Relaxed structures from a DFT study of Sb on Si's site in TiSi2 (Fddd)

They can include metastable forms and reference structures, such as a clean host or a free molecule. Learned potentials proposed many of the starting structures, and made any amorphous part.

A periodic cell (SbSi63Ti32), relaxed in PBEsol:
96
Lattice="0 8.1787 -8.4994 0 -8.1787 -8.4994 -9.5211 8.1787 0" pbc="T T T"
Si -1.19 -0.723 -14.876
Ti -1.19 2.001 -14.876
Si -3.643 3.317 -14.858
Si -5.954 4.794 -14.876
Ti -8.331 6.13 -14.877
Si -8.329 8.868 -14.876
Si -2.381 -1.346 -12.752
Ti -0.001 -0.007 -12.751
Ti -7.139 4.086 -12.754
Si -9.518 5.422 -12.758
Si -7.14 6.835 -12.752
Si -7.138 9.507 -12.751
Si -2.383 1.319 -12.747
Si -4.784 2.739 -12.732
Ti -2.415 4.058 -12.695
Si -4.761 5.42 -12.75
Si -9.513 10.92 -12.747
Si -1.198 -4.801 -10.638
Ti -1.182 -2.047 -10.638
Si -3.571 -0.711 -10.63
Si -5.95 0.708 -10.626
Si -1.185 0.705 -10.626
Ti -8.332 2.044 -10.625
Ti -3.568 2.044 -10.626
Si -5.95 3.388 -10.626
Si -1.181 3.377 -10.614
Si -8.321 4.802 -10.645
Si -3.579 4.802 -10.607
Ti -5.95 6.135 -10.626
Ti -1.196 6.131 -10.615
Si -8.324 7.47 -10.629
Si -3.575 7.47 -10.624
Si -5.95 8.884 -10.626
Ti -8.327 10.217 -10.624
Si -8.3 12.945 -10.585
Si -2.485 -2.705 -8.61
Ti -9.485 4.059 -8.557
Si -2.387 -5.438 -8.505
Si -4.783 -1.317 -8.506
Ti -7.14 -0.004 -8.503
Ti -2.383 0.003 -8.506
Si -9.517 1.319 -8.505
Si -4.758 1.336 -8.507
Si -7.116 2.739 -8.519
Si -2.383 2.751 -8.502
Ti -4.761 4.086 -8.498
Ti 0 4.083 -8.492
Si -7.139 5.421 -8.502
Si -2.381 5.422 -8.494
Si -4.76 6.835 -8.5
Si -9.512 6.855 -8.512
Ti -7.14 8.176 -8.5
Ti -2.378 8.172 -8.501
Si -9.52 9.518 -8.497
Si -4.762 9.507 -8.501
Si -7.138 10.929 -8.498
Si -7.133 13.609 -8.491
Si -9.519 15.012 -8.5
Sb -1.19 -3.372 -6.376
Ti -3.597 -2.024 -6.387
Si -5.958 -0.709 -6.373
Si -1.189 -0.592 -6.377
Si -3.578 0.721 -6.38
Ti -5.943 2.034 -6.38
Ti -1.189 2.067 -6.376
Si -8.258 3.317 -6.394
Si -3.572 3.382 -6.378
Si -5.946 4.794 -6.377
Si -1.189 4.797 -6.377
Ti -3.569 6.129 -6.375
Ti -8.304 6.154 -6.366
Si -5.942 7.47 -6.379
Si -8.321 8.899 -6.373
Si -3.571 8.867 -6.377
Ti -5.957 10.213 -6.372
Si -8.329 11.561 -6.374
Ti -4.76 -0.003 -4.253
Si -2.38 1.34 -4.256
Si -4.762 2.75 -4.254
Ti -2.378 4.082 -4.261
Si -4.767 5.43 -4.262
Si -9.518 10.93 -4.251
Si -2.387 -1.323 -4.242
Ti -7.138 4.086 -4.246
Si -7.118 6.861 -4.247
Ti -9.517 8.181 -4.247
Ti -4.76 8.174 -4.25
Si -7.142 9.514 -4.246
Si -9.415 5.472 -4.143
Si -3.6 4.767 -2.168
Si -1.194 0.704 -2.127
Ti -3.573 2.038 -2.129
Si -5.95 3.367 -2.127
Ti -5.95 6.13 -2.127
Si -8.329 7.467 -2.123
Ti -4.762 4.087 -0.007
